Relaxed structures: Fm-3m NaI(110) on F-43m BP(110)

1 cell of NaI(110) on 2 of BP(110), with [1-10] along [001]; the film is strained by +0.3% and +0.3% in the plane and −0.1% along its normal. The learned potential PET-MAD placed the film on the substrate, for up to three pairs of terminations. DFT then relaxed up to 6 Å on each side of the interface, with the rest of the substrate held and the rest of the film rigid, and the same atoms of each slab alone.

The interface (28 B, 8 I, 8 Na and 28 P atoms), relaxed in r2SCAN+rVV10:
72
Lattice="0 4.527 0 -6.4021 0 0 0 0 51.84" pbc="T T F"
P -3.201 1.087 6.515
P 0 1.087 6.515
B -4.801 2.029 6.986
B -1.599 2.029 6.986
B -3.201 0.004 8.233
B 0 0.004 8.233
P -4.801 3.427 8.256
P -1.6 3.427 8.256
P -6.401 1.128 9.854
P -3.2 1.128 9.854
B -4.801 2.262 9.867
B -1.599 2.262 9.867
B -3.201 0 11.46
B 0 0 11.46
P -4.802 3.395 11.46
P -1.601 3.395 11.46
P -3.201 1.132 13.061
P 0 1.132 13.061
B -4.802 2.264 13.061
B -1.601 2.264 13.061
B -3.201 0 14.661
B 0 0 14.661
P -4.802 3.395 14.661
P -1.601 3.395 14.661
P -3.201 1.132 16.262
P 0 1.132 16.262
B -4.802 2.264 16.262
B -1.601 2.264 16.262
B -3.201 0 17.862
B 0 0 17.862
P -4.802 3.395 17.862
P -1.601 3.395 17.862
P -3.201 1.132 19.463
P 0 1.132 19.463
B -4.802 2.264 19.463
B -1.601 2.264 19.463
B -3.201 0 21.063
B 0 0 21.063
P -4.802 3.395 21.063
P -1.601 3.395 21.063
P -3.201 1.134 22.672
P 0 1.138 22.661
B -4.799 2.267 22.663
B -1.604 2.267 22.663
B 0 4.513 24.247
B -3.201 0.005 24.281
P -4.794 3.395 24.269
P -1.609 3.395 24.269
P 0 1.176 25.84
P -3.201 1.136 25.915
B -4.798 2.262 25.862
B -1.603 2.262 25.862
B 0.001 4.29 27.08
B -3.201 4.407 27.398
P -4.833 3.337 27.551
P -1.568 3.338 27.551
Na -0.001 1.613 29.534
I -3.201 0.889 29.673
Na -3.202 3.338 31.919
I -0.001 3.552 31.894
I -3.202 1.166 34.12
Na -0.001 1.253 34.122
Na -3.202 3.47 36.386
I -0.001 3.47 36.386
I -3.202 1.206 38.639
Na -0.001 1.206 38.639
Na -3.202 3.47 40.891
I -0.001 3.47 40.891
I -3.202 1.208 43.106
Na -6.399 1.207 43.237
Na -3.202 3.473 45.159
I 0 3.468 45.42

The strained slab of Fm-3m NaI(110) alone (8 I and 8 Na atoms), relaxed in r2SCAN+rVV10:
16
Lattice="0 4.527 0 -6.4021 0 0 0 0 30.24" pbc="T T F"
I -3.203 1.242 7.219
Na -0.004 1.249 7.5
Na -3.203 3.506 9.394
I -0.003 3.511 9.554
I -3.203 1.244 11.737
Na -0.002 1.246 11.788
Na -3.201 3.508 13.987
I 0 3.508 13.987
I -3.201 1.244 16.24
Na 0 1.244 16.24
Na -3.201 3.508 18.493
I 0 3.508 18.493
I -3.201 1.246 20.707
Na -6.398 1.245 20.839
Na -3.201 3.511 22.76
I -6.401 3.506 23.021
